Relaxed structures from a DFT study of CO adsorbed on Ir(111) precovered with 3.9 CO per nm²

They can include metastable forms and reference structures, such as a clean host or a free molecule. Learned potentials proposed many of the starting structures, and made any amorphous part.

A slab (C5Ir96O5), relaxed in rev-vdW-DF2 with the first 64 atoms held:
106
Lattice="10.9144 0 0 -5.4572 9.4522 0 0 0 27.5" pbc="T T F"
Ir 1.364 0.788 6
Ir 4.093 0.788 6
Ir 6.822 0.788 6
Ir 9.55 0.788 6
Ir 0 3.151 6
Ir 2.729 3.151 6
Ir 5.457 3.151 6
Ir 8.186 3.151 6
Ir -1.364 5.514 6
Ir 1.364 5.514 6
Ir 4.093 5.514 6
Ir 6.822 5.514 6
Ir -2.729 7.877 6
Ir 0 7.877 6
Ir 2.729 7.877 6
Ir 5.457 7.877 6
Ir 0 0 8.228
Ir 2.729 0 8.228
Ir 5.457 0 8.228
Ir 8.186 0 8.228
Ir -1.364 2.363 8.228
Ir 1.364 2.363 8.228
Ir 4.093 2.363 8.228
Ir 6.822 2.363 8.228
Ir -2.729 4.726 8.228
Ir 0 4.726 8.228
Ir 2.729 4.726 8.228
Ir 5.457 4.726 8.228
Ir -4.093 7.089 8.228
Ir -1.364 7.089 8.228
Ir 1.364 7.089 8.228
Ir 4.093 7.089 8.228
Ir 0 1.575 10.456
Ir 2.729 1.575 10.456
Ir 5.457 1.575 10.456
Ir 8.186 1.575 10.456
Ir -1.364 3.938 10.456
Ir 1.364 3.938 10.456
Ir 4.093 3.938 10.456
Ir 6.822 3.938 10.456
Ir -2.729 6.301 10.456
Ir 0 6.301 10.456
Ir 2.729 6.301 10.456
Ir 5.457 6.301 10.456
Ir -4.093 8.665 10.456
Ir -1.364 8.665 10.456
Ir 1.364 8.665 10.456
Ir 4.093 8.665 10.456
Ir 1.364 0.788 12.684
Ir 4.093 0.788 12.684
Ir 6.822 0.788 12.684
Ir 9.55 0.788 12.684
Ir 0 3.151 12.684
Ir 2.729 3.151 12.684
Ir 5.457 3.151 12.684
Ir 8.186 3.151 12.684
Ir -1.364 5.514 12.684
Ir 1.364 5.514 12.684
Ir 4.093 5.514 12.684
Ir 6.822 5.514 12.684
Ir -2.729 7.877 12.684
Ir 0 7.877 12.684
Ir 2.729 7.877 12.684
Ir 5.457 7.877 12.684
Ir 2.74 0.007 14.902
Ir -1.359 2.372 14.902
Ir 1.379 2.365 14.902
Ir 4.082 2.353 14.903
Ir 6.833 2.363 14.888
Ir -2.709 4.736 14.93
Ir -0.006 4.723 14.91
Ir 2.725 4.731 14.899
Ir 5.465 4.726 14.887
Ir -4.082 7.084 14.899
Ir -1.363 7.077 14.912
Ir 1.37 7.088 14.926
Ir 4.076 7.078 14.907
Ir 0.004 9.438 14.898
Ir 2.717 9.436 14.906
Ir 5.455 9.446 14.899
Ir 0.008 1.541 17.058
Ir 5.481 1.591 17.057
Ir 8.192 1.573 17.056
Ir 1.381 3.935 17.057
Ir 4.129 3.925 17.052
Ir 6.805 3.921 17.065
Ir 0.009 6.294 17.066
Ir 5.469 6.291 17.063
Ir -4.105 8.671 17.052
Ir -1.355 8.662 17.056
Ir 4.123 8.67 17.063
Ir 2.739 1.57 17.308
Ir -1.338 3.906 17.301
Ir -2.733 6.32 17.3
Ir 2.762 6.272 17.301
Ir 1.366 8.688 17.307
C -1.24 3.749 19.138
C 2.837 6.111 19.138
C -2.811 6.475 19.138
C 1.266 8.826 19.145
C 2.75 1.571 19.153
O 2.759 1.571 20.308
O -1.177 3.646 20.287
O 2.885 6.003 20.288
O -2.862 6.572 20.288
O 1.198 8.916 20.295

A slab (C5Ir96O5), relaxed in rev-vdW-DF2 with the first 64 atoms held:
106
Lattice="10.9144 0 0 -5.4572 9.4522 0 0 0 27.5" pbc="T T F"
Ir 1.364 0.788 6
Ir 4.093 0.788 6
Ir 6.822 0.788 6
Ir 9.55 0.788 6
Ir 0 3.151 6
Ir 2.729 3.151 6
Ir 5.457 3.151 6
Ir 8.186 3.151 6
Ir -1.364 5.514 6
Ir 1.364 5.514 6
Ir 4.093 5.514 6
Ir 6.822 5.514 6
Ir -2.729 7.877 6
Ir 0 7.877 6
Ir 2.729 7.877 6
Ir 5.457 7.877 6
Ir 0 0 8.228
Ir 2.729 0 8.228
Ir 5.457 0 8.228
Ir 8.186 0 8.228
Ir -1.364 2.363 8.228
Ir 1.364 2.363 8.228
Ir 4.093 2.363 8.228
Ir 6.822 2.363 8.228
Ir -2.729 4.726 8.228
Ir 0 4.726 8.228
Ir 2.729 4.726 8.228
Ir 5.457 4.726 8.228
Ir -4.093 7.089 8.228
Ir -1.364 7.089 8.228
Ir 1.364 7.089 8.228
Ir 4.093 7.089 8.228
Ir 0 1.575 10.456
Ir 2.729 1.575 10.456
Ir 5.457 1.575 10.456
Ir 8.186 1.575 10.456
Ir -1.364 3.938 10.456
Ir 1.364 3.938 10.456
Ir 4.093 3.938 10.456
Ir 6.822 3.938 10.456
Ir -2.729 6.301 10.456
Ir 0 6.301 10.456
Ir 2.729 6.301 10.456
Ir 5.457 6.301 10.456
Ir -4.093 8.665 10.456
Ir -1.364 8.665 10.456
Ir 1.364 8.665 10.456
Ir 4.093 8.665 10.456
Ir 1.364 0.788 12.684
Ir 4.093 0.788 12.684
Ir 6.822 0.788 12.684
Ir 9.55 0.788 12.684
Ir 0 3.151 12.684
Ir 2.729 3.151 12.684
Ir 5.457 3.151 12.684
Ir 8.186 3.151 12.684
Ir -1.364 5.514 12.684
Ir 1.364 5.514 12.684
Ir 4.093 5.514 12.684
Ir 6.822 5.514 12.684
Ir -2.729 7.877 12.684
Ir 0 7.877 12.684
Ir 2.729 7.877 12.684
Ir 5.457 7.877 12.684
Ir 2.73 0.007 14.901
Ir -1.355 2.368 14.899
Ir 1.375 2.359 14.902
Ir 4.078 2.354 14.9
Ir 6.832 2.368 14.892
Ir -2.708 4.736 14.93
Ir -0.008 4.717 14.905
Ir 2.73 4.73 14.899
Ir 5.462 4.732 14.894
Ir -4.088 7.088 14.902
Ir -1.372 7.074 14.909
Ir 1.379 7.075 14.906
Ir 4.088 7.092 14.93
Ir 0.007 9.439 14.893
Ir 2.75 9.438 14.903
Ir 5.457 9.442 14.901
Ir 0.02 1.565 17.048
Ir -4.079 8.668 17.049
Ir 5.486 1.565 17.065
Ir 8.166 1.576 17.054
Ir 1.379 3.929 17.055
Ir 4.125 3.924 17.055
Ir 6.804 3.916 17.065
Ir 0.013 6.307 17.059
Ir 5.476 6.27 17.067
Ir -1.329 8.663 17.057
Ir 1.35 8.674 17.069
Ir 2.75 1.569 17.309
Ir -1.339 3.906 17.301
Ir -2.731 6.319 17.303
Ir 2.727 6.273 17.29
Ir 4.107 8.684 17.285
C -1.233 3.743 19.137
C 2.653 6.11 19.129
C -2.807 6.47 19.141
C 4.226 8.826 19.124
C 2.746 1.563 19.154
O 2.744 1.559 20.309
O -1.163 3.634 20.285
O 2.609 6.001 20.279
O -2.856 6.563 20.292
O 4.307 8.916 20.273

A slab (C5Ir96O5), relaxed in rev-vdW-DF2 with the first 64 atoms held:
106
Lattice="10.9144 0 0 -5.4572 9.4522 0 0 0 27.5" pbc="T T F"
Ir 1.364 0.788 6
Ir 4.093 0.788 6
Ir 6.822 0.788 6
Ir 9.55 0.788 6
Ir 0 3.151 6
Ir 2.729 3.151 6
Ir 5.457 3.151 6
Ir 8.186 3.151 6
Ir -1.364 5.514 6
Ir 1.364 5.514 6
Ir 4.093 5.514 6
Ir 6.822 5.514 6
Ir -2.729 7.877 6
Ir 0 7.877 6
Ir 2.729 7.877 6
Ir 5.457 7.877 6
Ir 0 0 8.228
Ir 2.729 0 8.228
Ir 5.457 0 8.228
Ir 8.186 0 8.228
Ir -1.364 2.363 8.228
Ir 1.364 2.363 8.228
Ir 4.093 2.363 8.228
Ir 6.822 2.363 8.228
Ir -2.729 4.726 8.228
Ir 0 4.726 8.228
Ir 2.729 4.726 8.228
Ir 5.457 4.726 8.228
Ir -4.093 7.089 8.228
Ir -1.364 7.089 8.228
Ir 1.364 7.089 8.228
Ir 4.093 7.089 8.228
Ir 0 1.575 10.456
Ir 2.729 1.575 10.456
Ir 5.457 1.575 10.456
Ir 8.186 1.575 10.456
Ir -1.364 3.938 10.456
Ir 1.364 3.938 10.456
Ir 4.093 3.938 10.456
Ir 6.822 3.938 10.456
Ir -2.729 6.301 10.456
Ir 0 6.301 10.456
Ir 2.729 6.301 10.456
Ir 5.457 6.301 10.456
Ir -4.093 8.665 10.456
Ir -1.364 8.665 10.456
Ir 1.364 8.665 10.456
Ir 4.093 8.665 10.456
Ir 1.364 0.788 12.684
Ir 4.093 0.788 12.684
Ir 6.822 0.788 12.684
Ir 9.55 0.788 12.684
Ir 0 3.151 12.684
Ir 2.729 3.151 12.684
Ir 5.457 3.151 12.684
Ir 8.186 3.151 12.684
Ir -1.364 5.514 12.684
Ir 1.364 5.514 12.684
Ir 4.093 5.514 12.684
Ir 6.822 5.514 12.684
Ir -2.729 7.877 12.684
Ir 0 7.877 12.684
Ir 2.729 7.877 12.684
Ir 5.457 7.877 12.684
Ir 1.373 2.357 14.89
Ir 4.11 2.377 14.905
Ir 6.819 2.374 14.91
Ir 9.549 2.362 14.881
Ir -2.729 4.726 14.901
Ir 0.001 4.74 14.9
Ir 2.743 4.731 14.898
Ir 5.459 4.713 14.925
Ir -4.085 7.079 14.889
Ir -1.349 7.094 14.93
Ir 1.356 7.08 14.907
Ir 4.095 7.091 14.908
Ir -2.717 9.445 14.902
Ir -0.004 9.446 14.915
Ir 2.732 9.44 14.907
Ir 5.447 9.435 14.904
Ir 0.01 1.581 17.059
Ir 2.713 1.576 17.051
Ir 5.48 1.564 17.063
Ir 8.21 1.566 17.064
Ir -1.336 3.908 17.051
Ir 1.365 3.901 17.052
Ir -2.744 6.305 17.067
Ir 2.743 6.305 17.058
Ir 5.482 6.31 17.061
Ir -4.085 8.655 17.065
Ir 1.383 8.668 17.062
Ir 4.076 3.928 17.306
Ir 6.868 3.929 17.303
Ir 0.026 6.269 17.295
Ir -1.367 8.684 17.301
Ir 4.112 8.661 17.312
C 3.905 3.945 19.145
C 7.041 3.933 19.141
C 0.115 6.108 19.133
C -1.445 8.833 19.139
C 4.109 8.652 19.155
O 7.156 3.939 20.291
O 3.794 3.96 20.295
O 0.173 6.001 20.283
O 4.109 8.645 20.311
O -1.496 8.929 20.29

A slab (C5Ir96O5), relaxed in rev-vdW-DF2 with the first 64 atoms held:
106
Lattice="10.9144 0 0 -5.4572 9.4522 0 0 0 27.5" pbc="T T F"
Ir 1.364 0.788 6
Ir 4.093 0.788 6
Ir 6.822 0.788 6
Ir 9.55 0.788 6
Ir 0 3.151 6
Ir 2.729 3.151 6
Ir 5.457 3.151 6
Ir 8.186 3.151 6
Ir -1.364 5.514 6
Ir 1.364 5.514 6
Ir 4.093 5.514 6
Ir 6.822 5.514 6
Ir -2.729 7.877 6
Ir 0 7.877 6
Ir 2.729 7.877 6
Ir 5.457 7.877 6
Ir 0 0 8.228
Ir 2.729 0 8.228
Ir 5.457 0 8.228
Ir 8.186 0 8.228
Ir -1.364 2.363 8.228
Ir 1.364 2.363 8.228
Ir 4.093 2.363 8.228
Ir 6.822 2.363 8.228
Ir -2.729 4.726 8.228
Ir 0 4.726 8.228
Ir 2.729 4.726 8.228
Ir 5.457 4.726 8.228
Ir -4.093 7.089 8.228
Ir -1.364 7.089 8.228
Ir 1.364 7.089 8.228
Ir 4.093 7.089 8.228
Ir 0 1.575 10.456
Ir 2.729 1.575 10.456
Ir 5.457 1.575 10.456
Ir 8.186 1.575 10.456
Ir -1.364 3.938 10.456
Ir 1.364 3.938 10.456
Ir 4.093 3.938 10.456
Ir 6.822 3.938 10.456
Ir -2.729 6.301 10.456
Ir 0 6.301 10.456
Ir 2.729 6.301 10.456
Ir 5.457 6.301 10.456
Ir -4.093 8.665 10.456
Ir -1.364 8.665 10.456
Ir 1.364 8.665 10.456
Ir 4.093 8.665 10.456
Ir 1.364 0.788 12.684
Ir 4.093 0.788 12.684
Ir 6.822 0.788 12.684
Ir 9.55 0.788 12.684
Ir 0 3.151 12.684
Ir 2.729 3.151 12.684
Ir 5.457 3.151 12.684
Ir 8.186 3.151 12.684
Ir -1.364 5.514 12.684
Ir 1.364 5.514 12.684
Ir 4.093 5.514 12.684
Ir 6.822 5.514 12.684
Ir -2.729 7.877 12.684
Ir 0 7.877 12.684
Ir 2.729 7.877 12.684
Ir 5.457 7.877 12.684
Ir 2.733 0.006 14.902
Ir 10.911 0.002 14.896
Ir -1.354 2.374 14.903
Ir 1.386 2.363 14.91
Ir 4.081 2.358 14.909
Ir 6.823 2.362 14.889
Ir -2.718 4.717 14.906
Ir 0.003 4.722 14.903
Ir 2.729 4.726 14.893
Ir 5.456 4.739 14.909
Ir -1.36 7.087 14.89
Ir 1.369 7.089 14.904
Ir 4.103 7.071 14.91
Ir 6.818 7.082 14.902
Ir 0.013 9.447 14.906
Ir 2.724 9.438 14.903
Ir 0.004 1.556 17.065
Ir 5.485 1.586 17.067
Ir 8.195 1.57 17.058
Ir 1.36 3.925 17.122
Ir 4.142 3.91 17.121
Ir 6.826 3.909 17.067
Ir -2.703 6.312 17.062
Ir -0.031 6.319 17.053
Ir 2.738 6.311 17.122
Ir -1.361 8.637 17.061
Ir -4.092 8.664 17.058
Ir 4.111 8.671 17.065
Ir 2.744 1.527 17.306
Ir -1.359 3.931 17.306
Ir 5.507 6.313 17.306
Ir 1.374 8.663 17.306
C 2.725 4.727 18.5
C 2.759 1.443 19.152
C -1.338 3.922 19.153
C 5.586 6.341 19.152
C 1.392 8.65 19.154
O 2.753 4.71 19.697
O 2.771 1.382 20.304
O -1.324 3.918 20.308
O 5.643 6.363 20.305
O 1.403 8.639 20.308

A slab (C5Ir96O5), relaxed in rev-vdW-DF2 with the first 64 atoms held:
106
Lattice="10.9144 0 0 -5.4572 9.4522 0 0 0 27.5" pbc="T T F"
Ir 1.364 0.788 6
Ir 4.093 0.788 6
Ir 6.822 0.788 6
Ir 9.55 0.788 6
Ir 0 3.151 6
Ir 2.729 3.151 6
Ir 5.457 3.151 6
Ir 8.186 3.151 6
Ir -1.364 5.514 6
Ir 1.364 5.514 6
Ir 4.093 5.514 6
Ir 6.822 5.514 6
Ir -2.729 7.877 6
Ir 0 7.877 6
Ir 2.729 7.877 6
Ir 5.457 7.877 6
Ir 0 0 8.228
Ir 2.729 0 8.228
Ir 5.457 0 8.228
Ir 8.186 0 8.228
Ir -1.364 2.363 8.228
Ir 1.364 2.363 8.228
Ir 4.093 2.363 8.228
Ir 6.822 2.363 8.228
Ir -2.729 4.726 8.228
Ir 0 4.726 8.228
Ir 2.729 4.726 8.228
Ir 5.457 4.726 8.228
Ir -4.093 7.089 8.228
Ir -1.364 7.089 8.228
Ir 1.364 7.089 8.228
Ir 4.093 7.089 8.228
Ir 0 1.575 10.456
Ir 2.729 1.575 10.456
Ir 5.457 1.575 10.456
Ir 8.186 1.575 10.456
Ir -1.364 3.938 10.456
Ir 1.364 3.938 10.456
Ir 4.093 3.938 10.456
Ir 6.822 3.938 10.456
Ir -2.729 6.301 10.456
Ir 0 6.301 10.456
Ir 2.729 6.301 10.456
Ir 5.457 6.301 10.456
Ir -4.093 8.665 10.456
Ir -1.364 8.665 10.456
Ir 1.364 8.665 10.456
Ir 4.093 8.665 10.456
Ir 1.364 0.788 12.684
Ir 4.093 0.788 12.684
Ir 6.822 0.788 12.684
Ir 9.55 0.788 12.684
Ir 0 3.151 12.684
Ir 2.729 3.151 12.684
Ir 5.457 3.151 12.684
Ir 8.186 3.151 12.684
Ir -1.364 5.514 12.684
Ir 1.364 5.514 12.684
Ir 4.093 5.514 12.684
Ir 6.822 5.514 12.684
Ir -2.729 7.877 12.684
Ir 0 7.877 12.684
Ir 2.729 7.877 12.684
Ir 5.457 7.877 12.684
Ir 2.746 0 14.908
Ir -1.363 2.374 14.896
Ir 1.382 2.359 14.899
Ir 4.092 2.35 14.901
Ir 6.823 2.367 14.898
Ir -2.731 4.74 14.937
Ir -0.005 4.739 14.904
Ir 2.727 4.725 14.889
Ir 5.481 4.714 14.903
Ir -4.074 7.08 14.895
Ir -1.352 7.079 14.925
Ir 1.355 7.095 14.922
Ir 4.093 7.083 14.895
Ir 0.009 9.436 14.906
Ir 2.715 9.445 14.895
Ir -5.449 9.45 14.884
Ir -0.007 1.562 17.06
Ir 5.458 1.571 17.052
Ir 8.229 1.569 17.052
Ir -1.336 3.896 17.067
Ir 1.383 3.922 17.057
Ir 4.083 3.947 17.057
Ir 2.774 6.284 17.063
Ir 5.435 6.309 17.063
Ir -4.116 8.677 17.054
Ir -1.354 8.676 17.063
Ir 4.125 8.658 17.059
Ir 2.735 1.571 17.312
Ir 6.816 3.907 17.291
Ir -2.749 6.326 17.28
Ir 0.031 6.266 17.279
Ir 1.392 8.688 17.289
C 6.749 3.717 19.127
C 0.164 6.061 19.112
C -2.867 6.548 19.112
C 1.478 8.864 19.127
C 2.747 1.567 19.156
O 2.758 1.561 20.311
O 6.709 3.591 20.275
O 0.254 5.924 20.256
O -2.944 6.691 20.257
O 1.535 8.982 20.275

A slab (C4Ir96O4), relaxed in rev-vdW-DF2 with the first 64 atoms held:
104
Lattice="10.9144 0 0 -5.4572 9.4522 0 0 0 27.5" pbc="T T F"
Ir 1.364 0.788 6
Ir 4.093 0.788 6
Ir 6.822 0.788 6
Ir 9.55 0.788 6
Ir 0 3.151 6
Ir 2.729 3.151 6
Ir 5.457 3.151 6
Ir 8.186 3.151 6
Ir -1.364 5.514 6
Ir 1.364 5.514 6
Ir 4.093 5.514 6
Ir 6.822 5.514 6
Ir -2.729 7.877 6
Ir 0 7.877 6
Ir 2.729 7.877 6
Ir 5.457 7.877 6
Ir 0 0 8.228
Ir 2.729 0 8.228
Ir 5.457 0 8.228
Ir 8.186 0 8.228
Ir -1.364 2.363 8.228
Ir 1.364 2.363 8.228
Ir 4.093 2.363 8.228
Ir 6.822 2.363 8.228
Ir -2.729 4.726 8.228
Ir 0 4.726 8.228
Ir 2.729 4.726 8.228
Ir 5.457 4.726 8.228
Ir -4.093 7.089 8.228
Ir -1.364 7.089 8.228
Ir 1.364 7.089 8.228
Ir 4.093 7.089 8.228
Ir 0 1.575 10.456
Ir 2.729 1.575 10.456
Ir 5.457 1.575 10.456
Ir 8.186 1.575 10.456
Ir -1.364 3.938 10.456
Ir 1.364 3.938 10.456
Ir 4.093 3.938 10.456
Ir 6.822 3.938 10.456
Ir -2.729 6.301 10.456
Ir 0 6.301 10.456
Ir 2.729 6.301 10.456
Ir 5.457 6.301 10.456
Ir -4.093 8.665 10.456
Ir -1.364 8.665 10.456
Ir 1.364 8.665 10.456
Ir 4.093 8.665 10.456
Ir 1.364 0.788 12.684
Ir 4.093 0.788 12.684
Ir 6.822 0.788 12.684
Ir 9.55 0.788 12.684
Ir 0 3.151 12.684
Ir 2.729 3.151 12.684
Ir 5.457 3.151 12.684
Ir 8.186 3.151 12.684
Ir -1.364 5.514 12.684
Ir 1.364 5.514 12.684
Ir 4.093 5.514 12.684
Ir 6.822 5.514 12.684
Ir -2.729 7.877 12.684
Ir 0 7.877 12.684
Ir 2.729 7.877 12.684
Ir 5.457 7.877 12.684
Ir 5.453 0.002 14.916
Ir 1.376 2.351 14.892
Ir 4.109 2.376 14.911
Ir 6.819 2.373 14.914
Ir 9.546 2.354 14.883
Ir -0.001 4.73 14.898
Ir 2.75 4.725 14.9
Ir 5.46 4.713 14.93
Ir 8.178 4.721 14.903
Ir -1.364 7.102 14.908
Ir 1.373 7.091 14.887
Ir 4.103 7.091 14.911
Ir 6.823 7.078 14.888
Ir -2.714 9.447 14.91
Ir 2.737 9.447 14.908
Ir 5.45 9.438 14.909
Ir 0.011 1.585 17.065
Ir 2.714 1.569 17.062
Ir 5.475 1.557 17.069
Ir 8.209 1.565 17.065
Ir -1.323 3.928 17.061
Ir 1.35 3.926 17.062
Ir -2.722 6.301 17.066
Ir 0.022 6.275 17.066
Ir 2.711 6.305 17.064
Ir 5.485 6.309 17.066
Ir 1.379 8.648 17.064
Ir -4.078 8.651 17.068
Ir 4.071 3.928 17.301
Ir 6.869 3.928 17.302
Ir -1.35 8.651 17.308
Ir 4.11 8.655 17.314
C 3.907 3.943 19.14
C 7.04 3.933 19.139
C -1.339 8.646 19.153
C 4.105 8.649 19.157
O 7.153 3.939 20.289
O 3.801 3.954 20.29
O -1.33 8.638 20.308
O 4.103 8.643 20.312
